Relaxed surfaces of BaNb4O11 (P6322)

Miller indices refer to the conventional cell with roughly a = 6.4 Å, c = 12.7 Å. A slab's termination, or an adsorbate's site, needn't be the most stable one. Unless it was free, the lattice is the bulk crystal's, which may come from another functional.

A (10-14) slab (8 Ba, 32 Nb and 88 O atoms), relaxed in r2SCAN:
128
Lattice="6.3354 0 0 0 25.2358 0 0 0 26.4447" pbc="T T F"
O 3.191 8.25 7.544
O 6.146 1.799 7.951
O 0.438 14.641 8.033
O 2.71 2.238 8.105
O 3.92 14.728 8.079
Ba 3.271 21.92 8.125
O 2.294 19.63 8.362
O 4.444 24.368 8.365
Nb 2.156 15.276 8.607
Nb 4.515 2.498 8.683
O 2.099 11.056 8.65
Nb 3.193 9.537 8.758
O 1.092 22.9 8.97
O 4.484 18.06 9.134
Nb 1.261 1.465 9.225
O 0.813 5.379 9.216
O 4.945 10.005 9.23
Nb 5.323 13.891 9.198
O 2.017 16.924 9.33
O 4.8 4.149 9.434
Ba 3.177 6.193 9.399
O 0.124 12.341 9.676
O 4.033 12.534 9.81
Nb 3.029 18.864 9.814
O 2.395 0.092 9.871
O 2.166 14.198 10.024
Nb 4.435 24.664 10.115
O 0.057 0.084 10.16
O 4.446 1.588 10.179
O 2.592 8.52 10.227
Nb 2.048 12.19 10.348
O 3.803 20.647 10.327
O 0.961 2.814 10.427
O 3.225 23.158 10.561
Nb 1.15 23.524 10.633
Nb 0.128 4.845 10.757
O 5.537 14.733 10.758
Nb 5.299 11.002 10.916
Ba 6.153 17.34 10.862
O 5.541 23.186 11.049
O 0.811 10.439 11.22
O 5.327 6.31 11.271
O 1.548 19.135 11.267
O 3.19 10.9 11.356
O 1.636 5.386 11.794
O 1.559 21.94 11.793
O 1.462 12.943 11.949
O 4.028 18.266 11.881
Nb 3.98 21.742 11.879
O 4.887 9.261 11.993
O 4.079 0.142 12.083
Nb 2.209 9.202 12.108
O 5.3 12.309 12.244
O 5.56 20.868 12.359
O 3.168 7.454 12.544
O 1.567 24.571 12.521
Ba 6.309 1.363 12.617
O 5.702 3.891 12.596
O 0.746 8.096 12.565
Nb 5.164 7.588 12.824
Nb 1.045 20.295 12.757
Nb 6.275 14.057 12.927
O 0.583 15.84 13.013
O 3.121 20.443 13.093
O 6.289 18.471 13.352
O 3.751 23.074 13.432
Nb 3.107 24.857 13.518
Nb 1.996 6.091 13.62
Nb 4.213 18.619 13.688
O 2.534 9.787 13.849
Ba 3.141 12.316 13.827
O 3.913 5.582 13.879
O 0 6.224 13.901
O 4.734 14.343 13.923
O 2.392 18.046 14.086
O 2.132 1.369 14.201
Nb 5.376 4.476 14.337
O 0.911 13.536 14.361
O 4.63 0.736 14.496
O 1.72 4.418 14.452
Nb 0.812 17.172 14.566
O 0.86 20.648 14.563
O 4.804 8.292 14.651
O 4.727 16.974 14.652
O 0.023 2.778 15.089
O 3.979 3.239 15.225
O 2.16 7.368 15.174
O 4.715 19.779 15.178
O 2.373 15.728 15.396
Nb 2.131 2.676 15.528
Ba 2.985 21.574 15.583
Nb 3.296 8.833 15.687
O 2.369 24.18 15.687
Nb 4.317 15.39 15.811
O 0.057 15.756 15.883
O 4.128 10.864 16.018
Nb 5.216 1.488 16.097
O 0.635 18.267 16.118
O 5.76 5.159 16.218
O 1.278 12.091 16.266
O 3.225 13.594 16.285
Nb 1.267 14.25 16.329
O 5.334 24.716 16.421
O 0.865 1.145 16.635
O 5.563 13.586 16.574
Nb 6.197 20.05 16.631
O 3.292 1.337 16.769
Ba 0.009 7.485 17.046
O 1.632 9.529 17.01
O 5.185 21.99 17.115
O 1.777 3.673 17.215
O 3.981 8.3 17.229
Nb 4.429 12.213 17.22
Nb 2.155 25.023 17.247
O 1.316 20.854 17.311
O 4.26 16.014 17.475
Nb 0.026 4.141 17.687
O 5.266 2.622 17.794
Nb 1.347 11.18 17.762
Nb 5.324 23.638 17.838
O 1.276 14.546 18.079
O 5.462 19.284 18.083
O 5.878 11.44 18.34
Ba 0.103 16.994 18.319
O 0.752 24.186 18.365
O 3.606 24.273 18.412
O 2.979 11.879 18.493
O 0.024 5.429 18.901

A (11-22) slab (8 Ba, 32 Nb and 88 O atoms), relaxed in r2SCAN with the first 52 atoms held:
128
Lattice="10.9732 0 0 0 13.9762 0 0 0 27.4661" pbc="T T F"
O 4.167 0.899 11.589
O 6.806 0.899 11.589
Nb 5.487 7.809 11.742
Nb 1.934 7.726 11.905
Nb 9.039 7.726 11.905
O 8.575 12.52 12.045
Ba 1.829 4.021 12.321
Nb 9.144 4.021 12.321
O 0 7.542 12.268
O 5.879 9.636 12.325
Ba 3.658 11.009 12.321
Nb 7.315 11.009 12.321
O 5.879 12.381 12.317
O 0 0.499 12.375
O 8.575 9.498 12.597
Nb 1.934 0.315 12.738
Nb 9.039 0.315 12.738
Nb 5.487 0.232 12.901
O 4.167 7.142 13.054
O 6.806 7.142 13.054
O 8.968 2.226 13.155
O 2.005 9.189 13.204
O 10.58 4.826 13.433
O 1.829 6.431 13.547
O 3.658 13.419 13.547
O 7.885 4.688 13.705
O 2.398 1.917 13.761
O 7.315 0.174 13.919
O 9.144 7.162 13.919
O 5.094 1.779 14.033
O 3.482 4.379 14.311
O 7.492 11.392 14.263
O 1.32 13.439 14.412
O 9.654 13.439 14.412
Nb 0 6.373 14.566
Nb 3.552 6.29 14.729
Nb 7.421 6.29 14.729
O 3.089 11.084 14.869
Nb 3.658 2.585 15.145
Ba 7.315 2.585 15.145
O 5.487 6.106 15.091
O 0.393 8.2 15.149
Nb 1.829 9.573 15.145
Ba 9.144 9.573 15.145
O 0.393 10.945 15.141
O 5.487 13.04 15.198
O 3.089 8.062 15.421
Nb 3.552 12.855 15.561
Nb 7.421 12.855 15.561
Nb 0 12.772 15.724
O 1.32 5.706 15.878
O 9.654 5.706 15.878
O 1.469 9.343 7.865
O 7.344 7.99 8.02
O 5.049 5.035 8.186
O 9.374 10.039 8.201
O 4.791 9.468 8.374
O 3.163 7.172 8.575
O 7.3 0.497 8.675
O 1.006 2.699 8.676
O 3.17 0.234 8.997
O 9.179 2.434 8.969
Nb 3.23 9.083 8.978
Nb 0.135 9.658 9.084
Ba 7.45 5.481 9.163
Nb 7.968 9.13 9.199
Ba 8.947 12.654 9.208
O 0.385 13.959 9.204
O 2.867 11.215 9.306
Nb 3.872 5.574 9.379
Nb 1.926 12.84 9.545
O 5.453 2.161 9.647
O 0.31 11.403 9.566
Nb 10.872 1.946 9.769
Nb 7.524 1.716 9.941
Nb 3.673 1.827 9.991
O 3.302 3.767 9.973
O 9.666 8.455 10.082
O 7.384 10.68 10.281
O 1.315 8.888 10.419
O 5.226 6.277 10.542
O 7.3 7.947 10.703
O 9.117 0.771 10.767
O 2.412 6.234 10.935
O 3.778 8.652 10.91
O 7.821 3.576 10.977
O 1.859 1.603 11.073
O 10.557 3.337 11.175
O 8.926 5.916 11.449
O 2.085 12.832 11.386
O 3.439 0.69 16.017
O 7.572 7.75 16.081
O 5.07 3.268 16.291
O 7.346 5.003 16.393
O 7.899 0.372 16.531
O 2.334 3.029 16.489
O 9.265 11.929 16.556
O 3.63 5.834 16.7
O 1.814 12.635 16.763
O 10.713 0.329 16.924
O 6.801 11.693 17.047
O 1.898 9.901 17.186
O 4.179 12.127 17.384
O 8.789 2.839 17.493
Nb 9.16 4.778 17.475
Nb 2.037 4.889 17.526
Nb 5.385 4.659 17.697
O 10.94 4.445 17.819
Nb 7.413 7.741 17.921
O 5.797 9.179 17.9
Nb 9.359 1.031 18.087
O 8.354 9.367 18.161
Ba 1.964 1.124 18.303
O 5.871 6.623 18.262
Ba 3.46 7.927 18.258
Nb 2.482 11.451 18.267
Nb 5.622 10.924 18.382
O 3.693 4.171 18.497
O 8.656 6.371 18.469
Nb 8.717 11.498 18.488
O 6.493 3.906 18.79
O 1.813 6.108 18.791
O 8.65 13.409 18.891
O 10.277 11.113 19.092
O 10.535 1.57 19.28
O 3.887 10.543 19.265
O 1.858 12.591 19.446
O 6.956 11.239 19.601

A (10-11) slab (6 Ba, 24 Nb and 66 O atoms), relaxed in r2SCAN with the first 45 atoms held:
96
Lattice="6.3354 0 0 3.1677 13.6125 0 0 0 31.5675" pbc="T T F"
O 1.644 3.489 12.503
Nb 5.401 3.489 12.503
O 7.266 12.167 12.95
Ba 3.168 13.514 12.921
O 6.335 9.551 13.174
Nb 4.285 9.969 13.243
O 5.71 5.063 13.625
O 3.93 2.957 13.71
O 2.406 9.722 13.806
O 2.237 0.791 13.934
O 4.779 11.73 13.941
O 6.335 2.377 14.011
Nb 2.051 2.709 14.273
O 6.961 7.299 14.61
Nb 6.335 12.777 14.595
O 4.724 0.354 14.926
O 4.691 9.19 15.013
Nb 7.269 9.19 15.013
O 1.556 4.413 15.101
Nb 6.335 5.602 15.432
O 6.961 11.08 15.417
Nb 5.219 2.057 15.754
O 3.168 2.39 16.016
O 5.405 3.976 16.092
O 4.779 6.649 16.086
O 2.406 8.658 16.221
O 0.762 1.81 16.316
O 5.71 13.316 16.402
Nb 4.285 8.41 16.784
O 6.335 8.828 16.852
Ba 3.168 4.865 17.106
O 7.266 6.213 17.077
Nb 2.234 1.278 17.524
O 4.812 1.278 17.524
Ba 6.335 11.303 17.942
O 4.099 9.955 17.971
O 3.168 7.34 18.196
Nb 7.452 7.758 18.264
O 2.542 2.851 18.646
O 0.762 0.746 18.732
O 5.574 7.51 18.827
O 3.168 0.165 19.032
O 7.947 9.518 18.962
O 8.572 12.192 18.956
Nb 5.219 0.498 19.294
Ba 3.071 2.359 7.631
O 0.886 1.112 7.768
O 5.794 5.326 7.814
O 2.742 11.342 8.251
O 4.595 0.395 8.545
O 5.715 11.514 8.553
Nb 7.549 12.186 8.738
O 5.309 2.877 8.894
O 3.121 4.535 8.97
Nb 6.43 1.399 9.34
Nb 5.031 4.845 9.283
O 3.81 9.361 9.506
Nb 4.296 11.248 9.806
O 1.634 2.543 9.86
O 4.647 6.716 9.978
O 3.798 13.108 10.081
Nb 3.26 7.874 10.54
O 7.599 11.949 10.501
Nb 2.103 4.235 10.737
O 6.394 4.622 10.798
O 2.159 6.24 10.767
O 7.896 8.908 10.968
O 5.536 10.733 11.191
O 5.745 1.979 11.393
O 3.92 4.159 11.384
O 3.161 10.928 11.776
Nb 7.516 10.562 11.932
Ba 6.373 7.026 12.044
O 4.053 8.267 12.168
Nb 3.156 10.569 19.755
O 3.575 5.147 19.857
Nb 4.092 7.045 20.021
O 4.681 11.706 20.008
O 1.658 7.02 20.062
O 4.689 2.173 20.188
O 3.749 8.791 20.503
Nb 3.149 3.349 20.662
Nb 5.377 13.422 20.917
O 6.325 0.315 21.018
O 1.248 4.208 21.192
O 2.195 1.672 21.286
O 5.332 6.549 21.385
O 7.138 13.056 21.357
Nb 7.179 6.027 21.482
O 8.777 10.841 21.498
O 3.949 3.726 22.209
Nb 9 12.601 22.328
Ba 6.11 2.435 22.534
O 4.602 12.647 22.519
O 1.544 6.463 22.984
O 8.507 13.438 23.784

A (10-10) slab (4 Ba, 16 Nb and 44 O atoms), relaxed in r2SCAN with the first 22 atoms held:
64
Lattice="6.3354 0 0 0 12.4578 0 0 0 25.8465" pbc="T T F"
O 5.405 8.122 11.382
O 0.931 10.565 11.382
Nb 1.117 0 11.845
O 1.611 1.893 11.774
O 4.724 4.336 11.774
Nb 5.219 6.229 11.845
Nb 3.168 3.114 11.951
O 3.168 6.639 11.951
Ba 3.168 9.343 11.951
O 3.168 12.048 11.951
O 5.574 0 12.46
O 0.762 6.229 12.46
O 3.793 1.893 13.387
O 2.542 4.336 13.387
O 1.524 0 13.779
Nb 4.102 0 13.779
Nb 2.234 6.229 13.779
O 4.812 6.229 13.779
O 2.542 8.122 14.172
O 3.793 10.565 14.172
O 5.574 0 15.099
O 0.762 6.229 15.099
O 1.078 1.061 7.402
O 5.258 5.168 7.402
O 4.899 0.08 8.336
O 1.437 6.149 8.336
Nb 5.787 6.395 8.501
O 5.557 8.303 8.524
O 0.778 10.384 8.524
Nb 0.548 12.291 8.501
O 3.996 6.306 9.616
O 2.34 12.381 9.616
Ba 0 3.114 9.654
Nb 0 9.343 9.961
Nb 4.153 0.026 10.071
Nb 2.182 6.203 10.071
O 6.327 0.561 10.24
O 0.008 5.668 10.24
O 1.512 8.068 10.237
O 4.823 10.619 10.237
O 4.08 1.926 10.642
O 2.256 4.302 10.642
Ba 3.168 3.114 15.613
Nb 5.237 6.372 15.629
Nb 3.168 9.343 15.623
Nb 1.098 12.315 15.629
O 4.822 8.205 15.774
O 1.513 10.482 15.774
O 3.082 0.389 15.902
O 0.891 1.948 15.916
O 5.445 4.281 15.916
O 3.253 5.84 15.902
O 2.193 8.2 16.869
O 4.142 10.487 16.869
Nb 0 3.114 16.982
Nb 1.806 6.273 17.326
Nb 4.53 12.414 17.326
O 6.21 6.616 17.427
O 0.125 12.071 17.427
O 4.917 2.024 17.554
O 1.419 4.205 17.554
Ba 0 9.343 17.746
O 2.474 6.439 18.896
O 3.862 12.248 18.896

A (10-12) slab (6 Ba, 24 Nb and 66 O atoms), relaxed in r2SCAN with the first 32 atoms held:
96
Lattice="6.3354 0 0 0 16.6015 0 0 0 27.3214" pbc="T T F"
O 3.168 2.996 12.017
O 5.71 9.235 12.115
Nb 1.117 3.374 12.209
Nb 2.051 11.675 12.209
O 4.724 14.118 12.299
O 4.099 5.557 12.594
O 0 11.913 12.559
O 3.793 0.415 12.705
O 5.574 2.968 12.671
O 3.93 11.268 12.671
Ba 0 6.85 12.975
Nb 3.168 15.151 12.975
O 2.237 13.401 13.112
O 1.611 4.841 13.407
O 1.524 2.095 13.661
Nb 4.102 2.095 13.661
O 1.644 10.396 13.661
Nb 5.401 10.396 13.661
O 1.611 15.951 13.914
O 2.237 7.391 14.209
Nb 3.168 5.641 14.347
Ba 0 13.942 14.347
O 3.793 3.775 14.617
O 5.574 1.223 14.651
O 3.93 9.524 14.651
O 4.099 15.235 14.728
O 0 8.879 14.762
O 4.724 6.675 15.022
Nb 1.117 0.817 15.112
Nb 2.051 9.117 15.112
O 5.71 11.557 15.206
O 3.168 1.194 15.304
O 4.263 16 7.785
O 0.198 1.121 8.012
O 5.931 6.086 7.969
O 2.656 13.091 8.114
O 2.564 6.287 8.207
O 0.766 3.872 8.519
O 0.887 9.474 8.46
Nb 4.394 6.838 8.628
Ba 3.127 10.687 8.569
O 1.173 15.302 8.778
Nb 5.61 15.812 8.908
O 4.66 8.611 8.982
Nb 6.152 2.419 9.2
Nb 1.148 5.675 9.325
Ba 2.807 0.861 9.509
O 4.406 3.154 9.505
Nb 2.209 13.933 9.614
O 5.026 14.098 9.676
O 5.386 11.013 10.027
O 5.27 0.524 10.145
Nb 0.12 9.384 10.063
O 0.655 7.297 10.201
O 4.354 6.154 10.26
O 2.296 4.775 10.604
O 0.846 13.002 10.567
O 0.998 2.173 10.686
O 3.249 12.455 10.667
O 1.64 10.279 10.87
O 6.226 4.637 10.988
Nb 5.196 12.7 11.051
O 2.703 15.255 11.071
Nb 4.264 4.352 11.161
Nb 4.264 16.44 16.16
O 2.703 5.537 16.251
Nb 5.196 8.092 16.27
O 6.226 16.156 16.333
O 1.64 10.513 16.451
O 0.998 2.017 16.635
O 3.249 8.337 16.655
O 2.296 16.017 16.718
O 0.846 7.79 16.755
O 0.655 13.495 17.12
O 4.354 14.638 17.061
O 5.27 3.666 17.177
O 5.386 9.78 17.294
Nb 0.12 11.409 17.258
O 5.026 6.694 17.645
Nb 2.209 6.859 17.708
O 4.406 1.037 17.817
Ba 2.807 3.329 17.812
Nb 1.148 15.117 17.997
Nb 6.152 1.771 18.122
O 4.66 12.181 18.339
Nb 5.61 4.98 18.414
O 1.173 5.49 18.544
Nb 4.394 13.954 18.693
O 0.766 0.318 18.802
Ba 3.127 10.105 18.752
O 0.887 11.318 18.861
O 2.564 14.506 19.114
O 2.656 7.702 19.207
O 0.198 3.069 19.31
O 5.931 14.706 19.352
O 4.263 4.792 19.536
